Relaxed surfaces of KP6Ga3Al2Sn (P63mc)

Miller indices refer to the conventional cell with roughly a = 3.9 Å, c = 44.5 Å. A slab's termination, or an adsorbate's site, needn't be the most stable one. Unless it was free, the lattice is the bulk crystal's, which may come from another functional.

A (0001) slab (8 Al, 12 Ga, 4 K, 24 P and 4 Sn atoms), relaxed in r2SCAN with the first 42 atoms held:
52
Lattice="3.8803 0 0 0 6.7208 0 0 0 59.95" pbc="T T F"
P 0 0 13.227
P 1.94 3.36 13.227
Ga 1.94 1.12 13.977
Ga 0 4.481 13.977
P 1.94 1.12 16.38
P 0 4.481 16.38
Al 0 2.24 17.13
Al 1.94 5.601 17.13
P 0 2.24 19.538
P 1.94 5.601 19.538
Al 0 0 20.29
Al 1.94 3.36 20.29
P 0 0 22.688
P 1.94 3.36 22.688
Ga 1.94 1.12 23.451
Ga 0 4.481 23.451
Sn 1.94 1.12 26.134
Sn 0 4.481 26.134
P 0 0 27.362
P 1.94 3.36 27.362
K 0 2.24 29.975
K 1.94 5.601 29.975
P 1.94 1.12 32.212
P 0 4.481 32.212
Ga 0 0 33.04
Ga 1.94 3.36 33.04
P 0 0 35.422
P 1.94 3.36 35.422
Ga 0 2.24 36.172
Ga 1.94 5.601 36.172
P 0 2.24 38.575
P 1.94 5.601 38.575
Al 1.94 1.12 39.325
Al 0 4.481 39.325
P 1.94 1.12 41.733
P 0 4.481 41.733
Al 0 0 42.485
Al 1.94 3.36 42.485
P 0 0 44.882
P 1.94 3.36 44.882
Ga 0 2.24 45.646
Ga 1.94 5.601 45.646
K 1.94 1.174 7.934
P 0 2.254 10.029
P 1.94 5.587 9.956
Ga 1.94 3.387 10.838
Ga 0 6.694 10.843
Sn 0 2.222 48.337
Sn 1.94 5.622 48.325
P 1.94 3.363 49.541
P 0 0.002 49.58
K 0 4.443 51.837

A (0001) slab (4 Al, 6 Ga, 2 K, 12 P and 2 Sn atoms), relaxed in r2SCAN with the first 20 atoms held:
26
Lattice="3.8803 0 0 -1.9401 3.3604 0 0 0 57.3372" pbc="T T F"
P 0 0 13.227
Ga 1.94 1.12 13.977
P 1.94 1.12 16.38
Al 0 2.24 17.13
P 0 2.24 19.538
Al 0 0 20.29
P 0 0 22.688
Ga 1.94 1.12 23.451
Sn 1.94 1.12 26.134
P 0 0 27.362
K 0 2.24 29.975
P 1.94 1.12 32.212
Ga 0 0 33.04
P 0 0 35.422
Ga 0 2.24 36.172
P 0 2.24 38.575
Al 1.94 1.12 39.325
P 1.94 1.12 41.733
Al 0 0 42.485
P 0 0 44.882
K 1.94 1.12 7.791
P 0 2.24 10.012
Ga 0 0 10.853
Ga 0 2.24 45.645
Sn 0 2.24 48.323
P 0 0 49.471

A (11-21) slab (24 Al, 36 Ga, 12 K, 72 P and 12 Sn atoms), relaxed in r2SCAN with the first 59 atoms held:
156
Lattice="6.7208 0 0 3.3604 44.4323 0 0 0 27.0857" pbc="T T F"
K 4.481 21.986 11.419
P 2.24 24.221 11.516
Ga 6.721 25.047 11.553
P 6.721 27.427 11.657
Ga 4.481 28.177 11.689
P 4.481 30.577 11.794
Al 8.961 31.327 11.827
P 8.961 33.732 11.932
Al 6.721 34.484 11.965
P 6.721 36.879 12.07
Ga 4.481 37.642 12.103
Sn 4.481 40.322 12.22
P 6.721 41.549 12.274
K 8.961 44.159 12.388
P 1.12 1.962 12.486
Ga 3.36 2.789 12.522
P 3.36 5.169 12.626
Ga 5.601 5.918 12.658
P 5.601 8.319 12.763
Al 1.12 9.069 12.796
P 1.12 11.474 12.901
Al 3.36 12.225 12.934
P 3.36 14.62 13.039
Ga 5.601 15.383 13.072
Sn 5.601 18.064 13.189
P 3.36 19.291 13.243
K 7.841 21.901 13.357
P 5.601 24.136 13.455
Ga 3.36 24.963 13.491
P 3.36 27.343 13.595
Ga 7.841 28.092 13.628
P 7.841 30.492 13.733
Al 5.601 31.242 13.765
P 5.601 33.648 13.87
Al 3.36 34.399 13.903
P 3.36 36.794 14.008
Ga 7.841 37.557 14.041
Sn 7.841 40.237 14.158
P 3.36 41.464 14.212
K 5.601 44.075 14.326
P 4.481 1.877 14.424
Ga 6.721 2.704 14.46
P 6.721 5.084 14.564
Ga 2.24 5.834 14.597
P 2.24 8.234 14.702
Al 4.481 8.984 14.734
P 4.481 11.389 14.84
Al 6.721 12.141 14.872
P 6.721 14.536 14.977
Ga 2.24 15.298 15.01
Sn 2.24 17.979 15.128
P 6.721 19.206 15.181
K 4.481 21.816 15.295
P 2.24 24.051 15.393
Ga 6.721 24.878 15.429
P 6.721 27.258 15.533
Ga 4.481 28.007 15.566
P 4.481 30.408 15.671
Al 8.961 31.158 15.704
P 4.639 30.676 7.752
K 5.459 0.147 7.922
P 9.117 33.863 7.91
P 6.924 37.035 8.015
P 6.425 26.831 8.14
Ga 4.747 28.441 8.342
P 6.865 41.81 8.277
Al 2.594 31.606 8.39
Al 7.091 34.789 8.536
Sn 4.773 40.53 8.491
P 1.137 2.223 8.597
P 3.274 5.504 8.607
P 5.508 8.584 8.74
Ga 4.966 37.908 8.812
P 1.012 11.723 8.875
K 7.694 21.769 8.875
P 3.201 14.858 8.995
Ga 3.073 3.277 9.186
Ga 5.321 6.337 9.27
Sn 5.455 18.375 9.314
P 3.332 19.675 9.347
P 5.768 24.954 9.278
Al 0.814 9.471 9.385
Al 3.038 12.607 9.517
P 3.181 27.561 9.748
Ga 7.659 28.187 9.719
Ga 5.156 15.762 9.772
P 7.804 30.562 9.821
Al 5.585 31.385 9.824
P 5.595 33.758 9.99
Al 3.349 34.542 9.964
Ga 3.642 25.366 10.102
P 3.344 36.916 10.146
Ga 7.824 37.77 10.112
Sn 7.809 40.463 10.157
P 3.364 41.644 10.302
K 5.59 44.124 10.269
P 4.504 2.025 10.523
Ga 6.74 2.873 10.568
P 6.759 5.248 10.71
Ga 2.267 6.041 10.696
P 2.278 8.41 10.838
Al 4.523 9.178 10.803
Al 6.762 12.336 10.935
P 4.515 11.558 10.973
P 6.753 14.716 11.114
Ga 2.273 15.55 11.083
Sn 2.285 18.256 11.116
P 6.723 19.423 11.3
P 8.94 33.542 15.786
Al 6.692 34.314 15.904
P 6.685 36.691 15.92
Ga 4.444 37.526 16.04
Sn 4.443 40.207 16.226
P 6.713 41.406 16.175
P 1.142 1.768 16.384
Ga 3.378 2.615 16.414
K 8.947 43.861 16.43
P 3.397 4.992 16.479
Ga 5.625 5.779 16.562
P 5.635 8.151 16.627
Al 1.16 8.909 16.729
P 1.15 11.294 16.767
Al 3.399 12.055 16.872
P 3.398 14.439 16.893
Ga 5.64 15.262 17.006
Ga 8.187 28.245 17.061
Sn 5.664 17.945 17.206
P 3.385 19.123 17.151
Al 5.938 31.354 17.198
K 7.878 21.458 17.329
P 5.459 23.983 17.296
Ga 3.243 25.04 17.342
Al 3.694 34.452 17.336
Ga 8.292 37.553 17.348
P 3.501 27.347 17.599
P 7.978 30.437 17.732
Ga 6.429 2.895 17.825
P 5.726 33.539 17.911
Sn 8.133 40.143 17.869
Ga 1.956 5.946 18.009
P 3.529 36.638 18.067
Al 4.169 9.072 18.169
P 3.498 41.392 18.216
P 4.493 1.797 18.323
Al 6.391 12.195 18.311
Ga 1.8 15.304 18.333
P 6.63 5.062 18.598
Ga 7.151 24.438 18.646
P 2.141 8.138 18.735
K 5.444 44.125 18.825
P 4.363 11.269 18.876
P 6.552 14.389 19.036
Sn 2.038 17.877 18.951
P 6.633 19.121 19.187
P 2.399 24.08 19.391
K 4.335 21.357 19.725

A (11-23) slab (24 Al, 36 Ga, 12 K, 72 P and 12 Sn atoms), relaxed in r2SCAN with the first 63 atoms held:
156
Lattice="6.7208 0 0 3.3604 44.7699 0 0 0 28.3951" pbc="T T F"
P 1.12 10.883 11.903
Al 3.36 11.629 12.001
P 6.721 26.884 12.045
P 3.36 41.152 11.959
Ga 4.481 27.628 12.142
P 3.36 14.006 12.313
K 5.601 43.742 12.298
Ga 5.601 14.763 12.412
P 4.481 30.01 12.455
P 4.481 1.191 12.589
Al 8.961 30.755 12.552
Ga 6.721 2.011 12.697
Sn 5.601 17.423 12.761
P 3.36 18.641 12.92
P 8.961 33.142 12.865
P 6.721 4.373 13.006
Al 6.721 33.887 12.963
Ga 2.24 5.117 13.104
K 7.841 21.231 13.26
P 6.721 36.264 13.275
P 2.24 7.499 13.416
Ga 4.481 37.022 13.374
Al 4.481 8.243 13.514
P 5.601 23.45 13.551
Ga 3.36 24.27 13.659
Sn 4.481 39.682 13.723
P 4.481 10.63 13.827
Al 6.721 11.376 13.925
P 6.721 40.9 13.882
P 3.36 26.632 13.968
Ga 7.841 27.376 14.066
P 6.721 13.753 14.236
K 8.961 43.49 14.222
Ga 2.24 14.511 14.336
P 7.841 29.758 14.378
P 1.12 0.938 14.513
Al 5.601 30.502 14.476
Ga 3.36 1.759 14.62
Sn 2.24 17.171 14.684
P 6.721 18.388 14.844
P 5.601 32.889 14.789
P 3.36 4.121 14.93
Al 3.36 33.635 14.887
Ga 5.601 4.865 15.028
K 4.481 20.979 15.184
P 3.36 36.012 15.198
P 5.601 7.247 15.34
Ga 7.841 36.769 15.297
Al 1.12 7.991 15.438
P 2.24 23.197 15.475
Ga 6.721 24.018 15.582
Sn 7.841 39.43 15.646
P 1.12 10.378 15.751
Al 3.36 11.124 15.848
P 3.36 40.647 15.806
P 6.721 26.38 15.892
Ga 4.481 27.124 15.989
K 5.601 43.238 16.146
P 3.36 13.501 16.16
Ga 5.601 14.258 16.259
P 4.481 29.506 16.302
P 4.481 0.686 16.437
Al 8.961 30.25 16.399
P 2.099 24.119 7.973
P 6.79 27.545 8.079
K 5.744 44.346 8.129
Ga 6.944 25.29 8.52
P 4.57 30.62 8.474
P 4.551 1.729 8.761
Ga 4.754 28.337 8.811
K 7.518 21.334 8.882
P 9.067 33.738 8.876
P 6.635 5.05 9.031
Al 2.545 31.453 9.191
P 6.87 36.844 9.262
Ga 6.463 2.782 9.411
P 2.141 8.109 9.435
Al 7.039 34.561 9.591
Ga 1.958 5.825 9.766
P 5.573 23.887 9.754
Ga 3.345 24.756 9.836
Sn 4.58 40.322 9.848
P 4.331 11.228 9.875
P 6.733 41.588 9.968
P 3.319 27.117 10.146
Ga 4.91 37.689 10.1
Al 4.165 8.941 10.157
Ga 7.813 27.916 10.197
P 6.534 14.352 10.257
K 9.007 43.83 10.274
P 7.804 30.265 10.544
P 1.157 1.414 10.637
Al 6.363 12.067 10.555
Al 5.559 31.037 10.577
Ga 3.396 2.255 10.748
Sn 2.135 17.829 10.791
P 5.564 33.391 10.954
Al 3.317 34.175 10.98
P 3.397 4.609 11.101
Ga 1.795 15.206 11.051
P 6.65 18.972 11.071
Ga 5.624 5.403 11.157
K 4.397 21.287 11.185
P 3.324 36.527 11.366
Ga 7.801 37.362 11.396
P 5.631 7.75 11.506
Al 1.152 8.524 11.539
P 2.225 23.656 11.637
Sn 7.781 40.055 11.656
Ga 6.723 24.516 11.76
Ga 6.725 1.511 16.55
Sn 5.605 16.948 16.652
P 8.942 32.616 16.694
P 6.757 3.871 16.83
P 3.347 18.122 16.811
Al 6.687 33.348 16.865
Ga 2.266 4.643 16.98
Ga 3.686 24.131 17.048
P 6.668 35.718 17.083
K 7.878 20.657 17.21
P 2.274 6.999 17.251
Ga 4.436 36.565 17.277
Al 4.522 7.738 17.418
P 5.615 22.965 17.449
Ga 8.176 27.192 17.489
P 4.51 10.111 17.662
Sn 4.453 39.229 17.681
Al 6.763 10.845 17.833
P 6.708 40.442 17.769
Al 5.954 30.278 17.911
Ga 3.06 1.681 17.981
P 3.497 26.239 17.978
P 6.771 13.218 18.052
Ga 2.286 14.047 18.246
Al 3.708 33.356 18.312
P 1.132 0.542 18.374
Ga 5.316 4.683 18.438
P 7.998 29.324 18.365
Ga 8.272 36.37 18.594
Sn 2.283 16.704 18.683
P 6.751 17.924 18.773
P 5.739 32.404 18.808
Al 0.809 7.77 18.872
K 8.832 43.197 18.854
P 3.269 3.762 18.953
Sn 8.222 38.985 19.146
P 3.539 35.484 19.227
Al 3.029 10.858 19.281
P 5.499 6.802 19.354
Ga 5.173 13.891 19.565
K 4.762 20.514 19.589
P 3.44 40.293 19.732
P 1 9.899 19.769
P 3.19 12.984 20.198
Sn 5.248 16.486 20.196
P 3.28 17.804 20.719
